Relaxed point defects in PbMg31Zn8O40 (I4/m)

Each is one defect in a periodic cell, named by the atoms that it adds and removes. Nearby atoms may have rearranged, and its site needn't be the most stable one. Unless it was free, the lattice is the bulk crystal's, which may come from another functional.

One O vacancy (Mg31O39PbZn8, charge +1, atomic moments summing to 0.6 μB), loosely relaxed in r2SCAN:
79
Lattice="-9.5186 0 0 0 -9.5186 0 -4.7593 -4.7593 8.4984" pbc="T T T"
O -5.69 -6.649 0.001
O -2.867 -5.696 0
O -6.645 -3.825 0.002
O -3.819 -2.87 0.001
Pb -9.523 -9.522 0.343
Mg -7.473 -10.572 2.141
O -2.798 -10.425 2.096
Mg -4.757 -9.521 2.116
O -6.712 -8.617 2.096
Mg -2.044 -8.471 2.136
O -3.852 -7.634 2.14
Mg -8.462 -7.475 2.138
O -10.418 -6.721 2.094
Zn -5.703 -6.654 2.143
O -7.626 -5.666 2.141
Zn -2.866 -5.708 2.14
Mg -9.514 -4.761 2.115
O -4.758 -4.76 2.133
O -1.883 -3.858 2.138
Zn -6.65 -3.814 2.143
Zn -3.81 -2.869 2.14
O -8.61 -2.807 2.097
Mg -10.564 -2.048 2.138
O -5.662 -1.889 2.139
O -10.472 -11.415 4.196
O -7.619 -10.476 4.198
Mg -2.844 -10.463 4.236
O -4.755 -9.521 4.234
O -11.406 -8.565 4.193
Mg -6.668 -8.578 4.236
O -8.56 -7.628 4.195
Mg -10.457 -6.674 4.235
O -9.514 -4.762 4.233
Mg -4.755 -4.761 4.229
Mg -8.572 -2.85 4.237
Mg -5.677 -11.435 4.262
Mg -9.515 -9.522 4.338
Mg -3.834 -7.607 4.261
O -5.73 -6.667 4.271
Mg -7.6 -5.683 4.262
O -2.85 -5.736 4.268
Mg -11.428 -3.84 4.26
O -6.66 -3.787 4.272
O -3.781 -2.857 4.268
O -8.576 -12.396 6.334
O -12.39 -10.46 6.335
O -6.639 -8.58 6.336
Zn -8.546 -7.606 6.35
O -10.456 -6.644 6.336
O -4.753 -4.763 6.3
Mg -3.779 -12.376 6.379
Zn -10.483 -11.436 6.352
O -5.673 -11.439 6.373
Zn -7.602 -10.489 6.351
O -9.515 -9.52 6.371
Mg -4.755 -9.521 6.363
Zn -11.43 -8.55 6.351
O -3.837 -7.605 6.369
Mg -5.729 -6.665 6.38
Mg -12.371 -5.737 6.378
O -7.597 -5.679 6.371
Mg -9.515 -4.761 6.362
O -11.432 -3.844 6.37
Mg -6.659 -3.786 6.381
Mg -11.36 -13.313 8.478
O -6.828 -13.22 8.489
Mg -8.615 -12.329 8.465
O -13.21 -12.214 8.49
Mg -5.723 -11.366 8.478
Mg -12.323 -10.422 8.465
O -14.274 -9.522 8.495
Mg -9.515 -9.519 8.49
Mg -6.706 -8.618 8.465
Mg -13.311 -7.676 8.478
O -5.81 -6.827 8.49
Mg -10.419 -6.711 8.466
O -12.214 -5.821 8.49
Mg -7.669 -5.725 8.478
O -9.517 -4.763 8.495

One Mg vacancy (Mg30O40PbZn8, charge -2), loosely relaxed in r2SCAN:
79
Lattice="-9.5186 0 0 0 -9.5186 0 -4.7593 -4.7593 8.4984" pbc="T T T"
O -2.067 -8.442 0
O -6.639 -3.861 -0.001
Zn -5.777 -6.773 2.041
Mg -7.566 -10.481 2.12
O -2.813 -10.437 2.13
Mg -4.826 -9.496 2.051
Mg -1.921 -8.54 2.131
O -3.829 -7.656 2.138
Mg -8.506 -7.594 2.122
O -10.457 -6.673 2.139
Zn -2.875 -5.731 2.128
Mg -9.52 -4.765 2.119
O -4.746 -4.737 2.127
Zn -6.664 -3.799 2.127
O -1.871 -3.809 2.145
O -8.609 -2.847 2.138
Zn -3.794 -2.823 2.138
Mg -10.483 -1.907 2.144
O -7.642 -5.695 2.153
O -5.7 -1.875 2.154
O -6.708 -8.609 2.266
O -9.532 -9.517 2.356
O -10.486 -11.429 4.244
Mg -2.854 -10.455 4.242
O -11.442 -8.549 4.241
Mg -3.834 -7.617 4.239
Mg -10.462 -6.662 4.244
O -2.853 -5.742 4.236
O -9.515 -4.765 4.236
Mg -4.765 -4.769 4.165
Mg -11.431 -3.817 4.226
O -3.806 -2.829 4.244
Mg -5.702 -11.422 4.252
O -7.61 -10.501 4.259
Mg -9.524 -9.529 4.329
O -4.756 -9.524 4.259
Mg -6.672 -8.576 4.269
O -8.566 -7.588 4.253
O -5.726 -6.67 4.253
Mg -7.612 -5.697 4.254
O -6.684 -3.79 4.254
Mg -8.593 -2.858 4.254
O -4.769 -4.759 6.138
O -11.466 -3.848 6.23
O -12.402 -10.454 6.343
O -10.459 -6.635 6.342
O -8.589 -12.414 6.357
Mg -3.746 -12.353 6.374
O -5.696 -11.433 6.358
Zn -7.632 -10.49 6.368
O -9.505 -9.498 6.369
Mg -4.761 -9.524 6.376
Zn -11.424 -8.558 6.369
O -6.631 -8.569 6.351
Zn -8.551 -7.583 6.358
O -3.849 -7.606 6.355
Mg -5.723 -6.666 6.352
Mg -12.325 -5.721 6.374
O -7.571 -5.677 6.365
Mg -9.585 -4.736 6.444
Mg -6.681 -3.779 6.365
Zn -10.535 -11.53 6.456
Pb -14.049 -14.196 8.497
Mg -8.687 -12.402 8.497
O -13.389 -12.043 8.497
Mg -5.752 -11.358 8.497
O -10.386 -11.283 8.497
Mg -12.285 -10.467 8.497
O -7.608 -10.428 8.497
Mg -9.5 -9.497 8.497
O -4.79 -9.472 8.497
Mg -6.696 -8.585 8.498
Mg -13.321 -7.694 8.496
O -8.575 -7.636 8.497
O -5.821 -6.808 8.497
Mg -10.406 -6.646 8.497
O -12.238 -6.038 8.496
Mg -7.6 -5.709 8.497
O -9.394 -4.848 8.497

One Mg vacancy (Mg30O40PbZn8, charge -1, atomic moments summing to 0.9 μB), loosely relaxed in r2SCAN:
79
Lattice="-9.5186 0 0 0 -9.5186 0 -4.7593 -4.7593 8.4984" pbc="T T T"
Pb -9.327 -9.455 0
Mg -3.928 -7.641 -0.001
O -5.635 -6.519 0
Mg -4.744 -4.729 -0.001
O -6.651 -3.833 0
O -3.805 -2.866 -0.001
Zn -5.77 -6.771 2.043
Mg -7.56 -10.481 2.145
O -2.81 -10.44 2.128
Mg -4.827 -9.491 2.052
Mg -1.934 -8.536 2.145
O -3.817 -7.658 2.127
Mg -8.498 -7.588 2.147
O -10.453 -6.682 2.132
O -7.648 -5.703 2.138
Zn -2.875 -5.723 2.128
Mg -9.519 -4.767 2.124
O -4.748 -4.733 2.129
Zn -6.662 -3.805 2.13
O -1.864 -3.801 2.13
O -8.606 -2.844 2.135
Zn -3.804 -2.823 2.137
O -5.711 -1.866 2.139
Mg -10.488 -1.92 2.156
O -9.521 -9.517 2.271
O -6.709 -8.606 2.268
O -10.479 -11.418 4.233
Mg -2.853 -10.457 4.242
O -11.43 -8.554 4.233
O -8.572 -7.597 4.25
Mg -3.832 -7.618 4.24
Mg -10.462 -6.659 4.244
O -2.86 -5.738 4.24
O -9.512 -4.764 4.237
Mg -4.764 -4.768 4.177
Mg -11.427 -3.816 4.223
O -3.812 -2.838 4.246
Mg -5.702 -11.419 4.252
O -7.618 -10.498 4.254
Mg -9.523 -9.529 4.319
O -4.754 -9.524 4.257
Mg -6.669 -8.575 4.272
O -5.72 -6.66 4.263
Mg -7.611 -5.699 4.254
O -6.673 -3.795 4.264
Mg -8.592 -2.858 4.256
O -4.759 -4.756 6.225
O -11.468 -3.846 6.227
Mg -3.738 -12.347 6.349
Mg -5.729 -6.679 6.339
Mg -12.318 -5.722 6.35
O -8.577 -12.417 6.37
O -5.693 -11.441 6.363
O -12.408 -10.462 6.358
Zn -7.633 -10.482 6.368
O -9.506 -9.494 6.367
Mg -4.76 -9.527 6.37
Zn -11.421 -8.564 6.367
O -6.623 -8.561 6.365
Zn -8.561 -7.584 6.359
O -3.847 -7.602 6.36
O -10.469 -6.626 6.356
O -7.568 -5.681 6.368
Mg -9.585 -4.732 6.441
Mg -6.693 -3.776 6.351
Zn -10.529 -11.53 6.457
O -6.742 -13.254 8.497
O -13.414 -12.141 8.496
Mg -5.756 -11.344 8.496
Mg -12.293 -10.49 8.497
O -7.608 -10.446 8.497
O -4.779 -9.488 8.496
Mg -6.692 -8.582 8.498
Mg -13.309 -7.708 8.497
O -5.774 -6.744 8.497
Mg -10.433 -6.627 8.496
O -12.322 -5.967 8.497
Mg -7.62 -5.724 8.497
O -9.392 -4.84 8.496

One interstitial O atom (Mg31O41PbZn8, charge -2), loosely relaxed in r2SCAN:
81
Lattice="-9.5186 0 0 0 -9.5186 0 -4.7593 -4.7593 8.4984" pbc="T T T"
O -4.772 -9.513 0.017
Mg -6.676 -8.595 0.013
O -8.432 -7.428 0.025
O -5.686 -6.653 0.021
O -2.904 -5.643 0.007
O -9.515 -4.795 0.006
Mg -5.73 -1.958 0.05
Pb -0.214 -9.57 0.146
O -2.006 -10.123 1.458
Mg -4.821 -9.461 2.125
O -6.644 -8.56 2.125
O -10.426 -6.661 2.137
Mg -9.543 -4.765 2.13
O -4.766 -4.788 2.135
Zn -3.827 -3.004 2.104
O -8.714 -2.848 2.128
O -6.012 -1.975 2.078
Mg -7.665 -10.481 2.168
Mg -1.882 -8.44 2.23
Mg -8.503 -7.568 2.158
O -3.794 -7.64 2.156
Zn -5.728 -6.671 2.155
O -7.656 -5.674 2.164
Zn -2.851 -5.745 2.152
O -1.9 -3.868 2.15
Zn -6.744 -3.794 2.165
Mg -10.551 -2.022 2.195
O -9.282 -9.364 2.449
O -3.765 -10.836 2.796
Mg -5.488 -11.38 4.106
Mg -4.78 -4.784 4.243
O -10.514 -11.444 4.25
O -7.615 -10.494 4.28
Mg -9.511 -9.525 4.346
O -11.428 -8.566 4.264
Mg -6.704 -8.579 4.28
Mg -3.839 -7.626 4.283
O -8.546 -7.537 4.292
Mg -10.456 -6.658 4.292
O -5.753 -6.653 4.255
O -2.836 -5.784 4.277
Mg -7.625 -5.681 4.283
O -9.549 -4.757 4.264
Mg -11.476 -3.85 4.306
O -6.71 -3.816 4.267
Mg -8.577 -2.84 4.251
Mg -2.849 -10.486 4.374
O -4.871 -9.355 4.403
O -3.789 -3.075 4.494
O -4.813 -4.853 6.21
O -8.634 -12.391 6.32
O -5.639 -11.4 6.343
Zn -7.563 -10.52 6.337
Mg -5.736 -6.699 6.34
Mg -6.656 -3.737 6.307
Mg -3.814 -12.428 6.442
Zn -10.496 -11.457 6.375
O -12.396 -10.481 6.39
O -9.55 -9.529 6.384
Mg -4.785 -9.508 6.388
Zn -11.447 -8.551 6.374
O -6.709 -8.586 6.362
Zn -8.573 -7.62 6.366
O -3.808 -7.619 6.372
O -10.465 -6.637 6.371
Mg -12.41 -5.744 6.403
O -7.626 -5.661 6.388
Mg -9.542 -4.755 6.388
O -11.431 -3.874 6.434
O -6.814 -12.962 8.267
O -5.716 -7.003 8.312
Mg -7.744 -5.765 8.418
Mg -8.609 -12.323 8.483
Mg -5.696 -11.356 8.463
Mg -12.342 -10.434 8.498
Mg -9.543 -9.531 8.48
O -11.432 -8.624 8.482
Mg -6.717 -8.631 8.469
Mg -13.332 -7.659 8.484
O -8.63 -7.64 8.488
O -12.227 -5.826 8.464

One interstitial O atom (Mg31O41PbZn8, charge -1, atomic moments summing to 0.9 μB), loosely relaxed in r2SCAN:
81
Lattice="-9.5186 0 0 0 -9.5186 0 -4.7593 -4.7593 8.4984" pbc="T T T"
O -4.776 -9.526 0.018
Mg -6.653 -8.58 0.019
O -8.452 -7.47 0.022
O -5.703 -6.654 0.02
Mg -7.589 -5.686 0.01
O -2.918 -5.639 0.013
O -9.509 -4.808 0.009
O -6.679 -3.844 0.009
Mg -5.723 -1.954 0.043
O -7.487 -1.056 -0.001
Pb -0.18 -9.566 0.123
O -1.877 -10.081 1.364
O -6.636 -8.569 2.139
O -10.428 -6.657 2.145
Zn -2.856 -5.727 2.147
Mg -9.541 -4.775 2.135
O -4.788 -4.781 2.147
O -8.674 -2.855 2.138
Mg -7.638 -10.495 2.181
Mg -4.835 -9.517 2.167
Mg -1.892 -8.414 2.216
O -3.799 -7.652 2.157
Mg -8.503 -7.576 2.177
Zn -5.725 -6.68 2.158
O -7.655 -5.69 2.172
O -1.895 -3.857 2.155
Zn -6.739 -3.792 2.167
Zn -3.897 -2.979 2.173
Mg -10.542 -2.023 2.201
O -5.887 -1.929 2.157
O -9.247 -9.381 2.435
O -3.408 -10.73 2.539
O -10.528 -11.444 4.246
O -11.435 -8.564 4.247
Mg -4.787 -4.783 4.241
Mg -5.688 -11.427 4.256
O -7.61 -10.512 4.292
Mg -9.523 -9.527 4.335
O -4.838 -9.467 4.335
Mg -6.698 -8.587 4.278
Mg -3.837 -7.635 4.269
O -8.55 -7.549 4.3
Mg -10.46 -6.652 4.29
O -5.74 -6.668 4.274
O -2.857 -5.757 4.274
Mg -7.629 -5.691 4.289
O -9.549 -4.753 4.268
Mg -11.483 -3.841 4.291
O -6.715 -3.81 4.287
Mg -8.609 -2.846 4.262
Mg -2.908 -10.494 4.358
O -3.846 -2.966 4.398
O -4.787 -4.815 6.229
O -8.647 -12.396 6.331
O -6.688 -8.603 6.347
Mg -5.741 -6.711 6.344
Mg -6.694 -3.745 6.341
Mg -3.821 -12.409 6.412
Zn -10.508 -11.451 6.37
O -5.662 -11.404 6.351
O -12.413 -10.49 6.391
Zn -7.612 -10.507 6.368
O -9.565 -9.525 6.386
Mg -4.788 -9.52 6.385
Zn -11.45 -8.559 6.365
Zn -8.573 -7.626 6.368
O -3.81 -7.633 6.351
O -10.482 -6.631 6.378
Mg -12.398 -5.753 6.388
O -7.622 -5.662 6.393
Mg -9.554 -4.753 6.385
O -11.463 -3.868 6.414
O -6.812 -12.945 8.278
O -5.69 -7.022 8.302
Mg -7.757 -5.778 8.422
Mg -8.619 -12.327 8.496
Mg -5.716 -11.346 8.473
Mg -9.552 -9.522 8.493
Mg -6.727 -8.626 8.484
Mg -13.335 -7.685 8.486
O -8.629 -7.633 8.488

One interstitial Mg atom (Mg32O40PbZn8, charge +2), loosely relaxed in r2SCAN:
81
Lattice="-9.5186 0 0 0 -9.5186 0 -4.7593 -4.7593 8.4984" pbc="T T T"
O -5.668 -6.727 0.038
O -7.294 -1.251 0.006
Pb -9.456 -0.064 -0.001
Zn -6.935 -2.761 1.246
O -2.813 -10.493 2.109
Mg -4.706 -9.585 2.125
O -6.663 -8.625 2.109
O -3.804 -7.717 2.138
Mg -5.643 -6.862 2.106
O -10.424 -6.737 2.112
O -7.656 -5.823 2.132
Zn -2.785 -5.809 2.128
O -4.691 -4.888 2.122
Mg -9.522 -4.818 2.112
O -1.862 -3.876 2.138
Zn -3.748 -2.911 2.141
O -8.645 -2.838 2.094
Mg -1.913 -8.594 2.158
Mg -8.562 -7.627 2.154
Mg -10.527 -1.966 2.158
O -5.618 -1.881 2.239
Mg -7.694 -10.298 2.32
O -9.54 -9.525 2.383
Zn -6.466 -4.466 2.599
O -10.473 -11.495 4.243
Mg -2.843 -10.53 4.248
O -4.746 -9.574 4.247
O -11.435 -8.612 4.249
O -8.54 -7.677 4.244
Mg -3.793 -7.692 4.241
Mg -10.45 -6.729 4.225
O -5.724 -6.703 4.19
O -2.797 -5.796 4.248
Mg -4.583 -4.854 4.248
O -9.481 -4.804 4.222
Mg -11.383 -3.87 4.243
Mg -5.673 -11.479 4.29
O -7.592 -10.527 4.267
Mg -6.632 -8.626 4.271
O -6.688 -3.825 4.334
Mg -8.578 -2.883 4.262
O -3.768 -2.928 4.253
Mg -9.549 -9.568 4.36
Mg -7.684 -5.845 4.358
O -4.743 -4.828 6.176
Mg -3.751 -12.414 6.342
O -12.394 -10.53 6.339
Mg -4.764 -9.617 6.333
Zn -11.432 -8.628 6.307
O -6.618 -8.632 6.337
Zn -8.512 -7.727 6.331
O -3.861 -7.638 6.335
O -10.411 -6.669 6.267
Mg -5.758 -6.72 6.287
Mg -12.312 -5.818 6.311
Mg -9.483 -4.753 6.312
O -8.56 -12.445 6.353
Zn -10.475 -11.479 6.37
O -5.654 -11.514 6.381
Zn -7.586 -10.551 6.359
O -9.505 -9.583 6.387
O -7.589 -5.736 6.386
O -11.427 -3.921 6.396
Mg -6.66 -3.832 6.365
Mg -10.18 -6.606 8.194
Mg -13.588 -7.751 8.299
O -11.383 -8.744 8.374
Mg -11.331 -13.35 8.483
O -6.764 -13.291 8.49
Mg -8.56 -12.396 8.476
O -13.213 -12.266 8.49
Mg -5.7 -11.43 8.486
Mg -12.338 -10.516 8.459
O -7.61 -10.521 8.492
Mg -9.492 -9.607 8.474
O -4.765 -9.584 8.48
Mg -6.735 -8.685 8.489
O -8.58 -7.696 8.495
O -5.868 -6.902 8.461
Mg -7.594 -5.762 8.493
O -9.458 -4.787 8.467

One interstitial Mg atom (Mg32O40PbZn8, charge +1, atomic moments summing to 0.8 μB), loosely relaxed in r2SCAN:
81
Lattice="-9.5186 0 0 0 -9.5186 0 -4.7593 -4.7593 8.4984" pbc="T T T"
O -5.672 -6.723 0.041
O -7.306 -1.251 0.026
Pb -9.46 -0.078 0.007
Zn -6.916 -2.847 1.304
O -2.804 -10.478 2.104
Mg -4.689 -9.548 2.119
O -6.666 -8.621 2.107
O -3.799 -7.72 2.143
Mg -5.649 -6.858 2.119
O -10.429 -6.733 2.115
Zn -2.77 -5.803 2.137
Mg -9.494 -4.796 2.112
O -1.873 -3.869 2.136
Zn -3.815 -2.926 2.132
O -8.745 -2.754 2.065
Mg -1.913 -8.588 2.159
Mg -8.565 -7.648 2.165
O -7.664 -5.9 2.173
O -4.625 -4.967 2.15
Mg -10.56 -1.959 2.159
O -5.58 -1.763 2.197
Mg -7.679 -10.329 2.283
O -9.538 -9.496 2.39
Zn -6.457 -4.486 2.603
O -10.483 -11.489 4.249
Mg -2.854 -10.535 4.241
Mg -3.801 -7.683 4.25
Mg -10.441 -6.717 4.232
O -5.719 -6.722 4.212
O -9.482 -4.795 4.22
Mg -11.388 -3.869 4.238
Mg -8.562 -2.89 4.234
O -3.772 -2.934 4.244
Mg -5.677 -11.493 4.252
O -7.583 -10.537 4.25
O -4.737 -9.566 4.256
O -11.434 -8.605 4.251
Mg -6.631 -8.635 4.265
O -8.544 -7.683 4.263
O -2.788 -5.799 4.276
Mg -4.595 -4.863 4.256
Mg -9.536 -9.577 4.354
Mg -7.673 -5.843 4.354
O -6.67 -3.869 4.397
O -4.726 -4.829 6.191
O -8.562 -12.449 6.348
Mg -3.758 -12.417 6.339
O -12.404 -10.552 6.323
Mg -4.759 -9.614 6.332
Zn -11.429 -8.633 6.273
O -6.62 -8.643 6.334
Zn -8.521 -7.724 6.337
O -3.873 -7.632 6.335
Mg -5.755 -6.731 6.3
O -10.398 -6.644 6.272
Mg -12.308 -5.818 6.331
Mg -9.481 -4.757 6.318
Zn -10.475 -11.476 6.368
O -5.655 -11.51 6.377
Zn -7.583 -10.558 6.354
O -9.476 -9.601 6.373
O -7.585 -5.742 6.391
O -11.427 -3.913 6.394
Mg -6.657 -3.834 6.382
O -11.389 -8.7 8.228
Mg -10.204 -6.612 8.224
Mg -13.567 -7.737 8.319
O -5.886 -6.902 8.437
Mg -11.333 -13.354 8.485
O -6.772 -13.279 8.491
Mg -8.565 -12.385 8.474
O -13.21 -12.257 8.48
Mg -5.694 -11.427 8.486
Mg -12.326 -10.49 8.47
O -7.606 -10.523 8.481
Mg -9.513 -9.597 8.481
O -4.761 -9.582 8.483
Mg -6.736 -8.686 8.493
O -8.582 -7.7 8.493
Mg -7.608 -5.763 8.489
O -9.457 -4.775 8.454

One interstitial Zn atom (Mg31O40PbZn9, charge +2), loosely relaxed in r2SCAN:
81
Lattice="-9.5186 0 0 0 -9.5186 0 -4.7593 -4.7593 8.4984" pbc="T T T"
O -4.769 -9.496 0.034
Pb -0.01 -9.494 0
O -2.109 -8.369 0.038
Mg -3.887 -7.554 0.013
O -8.456 -7.407 0.002
Mg -0.934 -6.607 0.012
Mg -7.616 -5.64 0.012
Mg -8.542 -2.862 0.006
O -3.856 -2.862 0.03
O -1.082 -2.07 0.008
Mg -5.695 -1.906 0.009
O -7.449 -1.031 0.007
Mg -2.905 -0.928 0.005
O -2.888 -5.578 0.117
Zn -3.369 -4.112 1.455
O -2.784 -10.361 2.122
Mg -4.849 -9.365 2.119
O -6.71 -8.55 2.129
O -10.375 -6.699 2.136
O -8.59 -2.803 2.127
Mg -7.64 -10.447 2.174
Mg -1.865 -8.582 2.171
Mg -8.526 -7.573 2.174
O -3.846 -7.64 2.177
Zn -5.795 -6.635 2.15
O -7.668 -5.672 2.161
O -4.951 -4.755 2.162
Mg -9.482 -4.738 2.152
Zn -6.741 -3.753 2.163
O -1.738 -3.778 2.246
Mg -10.464 -1.902 2.172
O -5.789 -1.779 2.169
Zn -2.679 -6.114 2.346
O -9.518 -9.502 2.378
Zn -3.998 -2.237 2.509
O -4.755 -9.516 4.244
Mg -4.803 -4.731 4.198
O -10.496 -11.399 4.268
O -7.623 -10.447 4.263
Mg -9.504 -9.486 4.341
O -11.438 -8.495 4.259
Mg -6.689 -8.536 4.259
O -8.544 -7.566 4.271
Mg -3.862 -7.603 4.305
Mg -10.395 -6.65 4.323
O -5.737 -6.652 4.265
Mg -7.615 -5.658 4.273
O -2.846 -5.701 4.263
O -9.51 -4.74 4.292
Mg -11.403 -3.799 4.298
O -6.702 -3.741 4.29
Mg -8.599 -2.828 4.272
O -3.802 -2.808 4.311
Mg -5.811 -11.372 4.36
Mg -2.784 -10.361 4.351
O -4.759 -4.723 6.152
Zn -10.51 -11.449 6.345
Zn -7.641 -10.463 6.338
O -6.624 -8.563 6.314
Mg -5.737 -6.621 6.329
O -8.589 -12.349 6.389
Mg -3.786 -12.33 6.375
O -5.704 -11.397 6.424
O -12.401 -10.425 6.372
O -9.514 -9.484 6.362
Mg -4.73 -9.508 6.352
Zn -11.464 -8.484 6.361
Zn -8.549 -7.563 6.353
O -3.861 -7.561 6.387
O -10.454 -6.613 6.382
Mg -12.361 -5.708 6.365
O -7.594 -5.648 6.417
Mg -9.519 -4.733 6.408
O -11.455 -3.828 6.392
Mg -6.705 -3.742 6.375
Mg -9.728 -9.556 8.311
Mg -6.503 -8.601 8.263
Mg -11.4 -13.294 8.494
O -10.475 -11.399 8.491
O -14.264 -9.502 8.489
O -11.445 -8.555 8.482

One interstitial Zn atom (Mg31O40PbZn9, charge +1, atomic moments summing to 0.8 μB), loosely relaxed in r2SCAN:
81
Lattice="-9.5186 0 0 0 -9.5186 0 -4.7593 -4.7593 8.4984" pbc="T T T"
O -4.764 -9.495 0.032
Pb -0.028 -9.507 0.002
O -2.1 -8.371 0.026
Mg -3.877 -7.552 0.015
O -8.461 -7.418 0.01
Mg -0.944 -6.603 0.018
Mg -7.606 -5.649 0.016
Mg -8.535 -2.869 0.013
O -1.085 -2.077 0.019
Mg -5.674 -1.915 0.015
O -7.442 -1.032 0.006
Mg -2.919 -0.957 0.013
O -2.902 -5.571 0.107
Zn -3.441 -3.94 1.468
O -2.78 -10.298 2.145
Mg -4.829 -9.362 2.124
O -6.711 -8.544 2.132
O -10.39 -6.712 2.139
O -4.981 -4.892 2.13
Mg -9.447 -4.758 2.149
O -8.577 -2.805 2.126
Mg -7.648 -10.448 2.182
Mg -1.877 -8.545 2.178
Mg -8.536 -7.577 2.177
O -3.821 -7.628 2.177
Zn -5.803 -6.675 2.159
O -7.679 -5.69 2.166
O -1.667 -3.887 2.207
Zn -6.684 -3.75 2.159
Mg -10.502 -1.941 2.17
O -5.821 -1.725 2.2
Zn -2.704 -6.004 2.288
O -9.513 -9.5 2.377
Zn -4.006 -2.199 2.586
Mg -4.788 -4.717 4.18
O -10.502 -11.413 4.256
O -7.632 -10.443 4.278
Mg -9.513 -9.498 4.337
O -4.753 -9.494 4.256
O -11.431 -8.492 4.272
Mg -6.679 -8.54 4.27
O -8.548 -7.574 4.273
Mg -3.851 -7.584 4.296
O -5.74 -6.661 4.288
Mg -10.414 -6.641 4.31
Mg -7.604 -5.66 4.275
O -2.852 -5.696 4.259
O -9.5 -4.746 4.297
Mg -11.422 -3.798 4.269
O -6.693 -3.738 4.284
Mg -8.596 -2.834 4.264
Mg -5.811 -11.361 4.376
Mg -2.786 -10.351 4.369
O -3.814 -2.756 4.418
O -4.762 -4.729 6.156
Zn -10.512 -11.456 6.344
O -9.541 -9.531 6.344
O -6.598 -8.578 6.317
Zn -8.549 -7.572 6.319
Mg -5.741 -6.63 6.337
O -8.586 -12.362 6.379
Mg -3.787 -12.323 6.406
O -5.712 -11.395 6.438
Zn -7.643 -10.463 6.358
O -12.398 -10.409 6.391
Mg -4.724 -9.5 6.362
Zn -11.453 -8.479 6.365
O -3.856 -7.553 6.396
O -10.479 -6.6 6.364
Mg -12.364 -5.703 6.357
O -7.581 -5.63 6.408
Mg -9.516 -4.739 6.399
O -11.452 -3.83 6.392
Mg -6.701 -3.745 6.374
Mg -9.703 -9.579 8.312
Mg -6.517 -8.616 8.29
O -8.613 -7.639 8.317
Mg -11.395 -13.304 8.49
O -10.479 -11.423 8.465
O -14.251 -9.509 8.481
O -11.433 -8.56 8.49

One interstitial Pb atom (Mg31O40Pb2Zn8, charge +4), loosely relaxed in r2SCAN:
81
Lattice="-9.5186 0 0 0 -9.5186 0 -4.7593 -4.7593 8.4984" pbc="T T T"
O -8.6 -7.596 0.008
O -6.721 -3.839 0.042
Mg -5.72 -1.953 0.026
O -1.036 -1.946 0.007
O -4.832 -0.029 0.003
Pb -0.061 -0.012 0.003
Zn -3.471 -5.967 1.732
Mg -9.397 -4.554 1.941
O -10.514 -6.823 2.031
O -2.87 -10.496 2.126
Mg -4.812 -9.587 2.13
O -6.862 -8.746 2.098
O -3.728 -7.833 2.112
O -7.911 -5.7 2.148
O -4.687 -4.522 2.137
O -1.817 -3.778 2.098
Zn -6.666 -3.73 2.149
O -8.628 -2.782 2.108
O -5.773 -1.868 2.131
Mg -7.64 -10.552 2.184
O -9.607 -9.553 2.169
Mg -1.966 -8.622 2.193
Mg -8.679 -7.628 2.187
Pb -5.911 -6.696 2.159
Zn -3.802 -2.78 2.154
Mg -10.545 -1.923 2.185
Zn -1.734 -5.431 3.033
O -7.676 -10.521 4.248
O -4.834 -9.524 4.246
O -8.582 -7.673 4.243
O -9.704 -4.829 4.243
Mg -4.808 -4.73 4.246
O -6.729 -3.847 4.238
O -10.514 -11.408 4.254
Mg -5.75 -11.432 4.259
Mg -2.944 -10.437 4.273
Mg -9.542 -9.587 4.316
O -11.459 -8.609 4.266
Mg -6.737 -8.65 4.326
Mg -3.874 -7.669 4.31
Mg -7.722 -5.717 4.315
Mg -8.611 -2.869 4.254
O -3.849 -2.838 4.325
O -5.799 -6.684 4.449
O -3.007 -5.772 4.355
Mg -11.512 -3.583 4.477
Mg -10.381 -6.969 4.562
O -8.621 -12.483 6.313
Zn -10.505 -11.387 6.324
Zn -7.662 -10.519 6.323
O -9.567 -9.484 6.345
Mg -6.756 -3.809 6.304
Mg -3.863 -12.328 6.365
O -5.752 -11.476 6.387
O -12.503 -10.475 6.364
Mg -4.839 -9.534 6.367
Zn -11.532 -8.624 6.395
O -6.683 -8.608 6.41
Zn -8.534 -7.647 6.422
O -3.887 -7.615 6.406
Mg -5.813 -6.731 6.392
Mg -12.404 -5.78 6.366
O -7.686 -5.699 6.394
Mg -9.612 -4.804 6.389
O -4.829 -4.765 6.358
O -11.543 -3.882 6.418
O -10.544 -6.669 6.466
Mg -8.669 -12.478 8.343
O -10.519 -11.435 8.278
Mg -11.424 -13.362 8.449
O -7.701 -10.509 8.414
Mg -12.434 -10.45 8.423
Mg -9.612 -9.449 8.367
Mg -13.335 -7.674 8.447
O -6.753 -13.344 8.462
Mg -5.803 -11.366 8.466
O -4.82 -9.517 8.464
Mg -6.753 -8.617 8.489
O -8.598 -7.634 8.486
O -12.422 -5.768 8.489
Mg -7.756 -5.759 8.494
